Relaxed structures: P63/mmc Ti(0001) on Pnma SrCaGe(100)

6 cells of Ti(0001) on 1 of SrCaGe(100), with [1-100] along [010]; the film is strained by +3.7% and −3.0% in the plane and −0.5% along its normal. The learned potential PET-MAD placed the film on the substrate, for up to three pairs of terminations. DFT then relaxed up to 6 Å on each side of the interface, with the rest of the substrate held and the rest of the film rigid, and the same atoms of each slab alone.

The interface (Ca12Ge12Sr12Ti30), relaxed in r2SCAN+rVV10:
66
Lattice="4.9227 0 0 0 9.1155 0 0 0 50.4" pbc="T T F"
Sr 1.231 7.435 7.542
Ca 1.227 3.66 8.184
Ge 3.691 5.596 8.767
Ge 1.231 0.964 9.383
Ca 3.695 8.568 9.947
Sr 3.694 2.925 10.902
Sr 1.232 6.218 11.285
Ca 1.23 0.674 12.365
Ge 3.692 8.149 12.99
Ge 1.231 3.591 13.263
Ca 3.692 5.234 13.954
Sr 3.692 1.632 14.975
Sr 1.231 7.484 15.323
Ca 1.231 3.881 16.344
Ge 3.692 5.525 17.035
Ge 1.231 0.967 17.307
Ca 3.692 8.439 17.999
Sr 3.692 2.926 19.019
Sr 1.231 6.189 19.368
Ca 1.231 0.677 20.388
Ge 3.692 8.149 21.079
Ge 1.231 3.591 21.352
Ca 3.692 5.234 22.043
Sr 3.692 1.632 23.064
Sr 1.231 7.484 23.412
Ca 1.231 3.881 24.433
Ge 3.692 5.525 25.124
Ge 1.231 0.967 25.396
Ca 3.696 8.354 25.999
Sr 3.696 2.769 26.936
Sr 1.245 6.097 27.777
Ca 1.241 0.472 28.529
Ge 3.702 8.138 28.872
Ca 3.737 6.16 31.084
Sr 3.723 1.373 31.18
Ge 1.308 3.862 31.552
Ti 3.643 3.964 33.647
Ti 1.218 5.468 33.676
Ti 1.255 2.353 33.753
Ti 1.137 8.496 33.753
Ti 3.688 6.957 34.034
Ti 3.666 0.829 34.142
Ti 4.33 2.513 36.033
Ti 1.945 3.937 35.978
Ti 4.364 5.331 36.048
Ti 1.833 6.961 36.022
Ti 1.788 0.819 36.078
Ti 4.402 8.41 36.16
Ti 3.692 0.86 38.362
Ti 1.231 2.379 38.362
Ti 3.692 3.898 38.362
Ti 1.231 5.418 38.362
Ti 3.692 6.937 38.362
Ti 1.231 8.456 38.362
Ti 1.934 0.855 40.705
Ti 4.395 2.374 40.705
Ti 1.934 3.894 40.705
Ti 4.395 5.413 40.705
Ti 1.934 6.932 40.705
Ti 4.395 8.451 40.705
Ti 3.662 0.857 42.869
Ti 1.2 2.376 42.869
Ti 3.662 3.895 42.869
Ti 1.2 5.414 42.869
Ti 3.662 6.934 42.869
Ti 1.2 8.453 42.869

The strained slab of P63/mmc Ti(0001) alone (Ti30), relaxed in r2SCAN+rVV10:
30
Lattice="4.9227 0 0 0 9.1155 0 0 0 22.4" pbc="T T F"
Ti 3.646 0.872 6.723
Ti 1.184 2.39 6.723
Ti 3.643 3.911 6.713
Ti 1.184 5.43 6.726
Ti 3.645 6.948 6.722
Ti 1.183 8.468 6.71
Ti 1.872 0.866 8.863
Ti 4.333 2.394 8.862
Ti 1.878 3.908 8.865
Ti 4.332 5.426 8.864
Ti 1.873 6.955 8.863
Ti 4.341 8.467 8.862
Ti 3.665 0.872 11.204
Ti 1.204 2.391 11.204
Ti 3.665 3.91 11.204
Ti 1.204 5.43 11.204
Ti 3.665 6.949 11.204
Ti 1.204 8.468 11.204
Ti 1.907 0.867 13.547
Ti 4.368 2.386 13.547
Ti 1.907 3.906 13.547
Ti 4.368 5.425 13.547
Ti 1.907 6.944 13.547
Ti 4.368 8.463 13.547
Ti 3.635 0.868 15.711
Ti 1.173 2.388 15.711
Ti 3.635 3.907 15.711
Ti 1.173 5.426 15.711
Ti 3.635 6.945 15.711
Ti 1.173 8.465 15.711
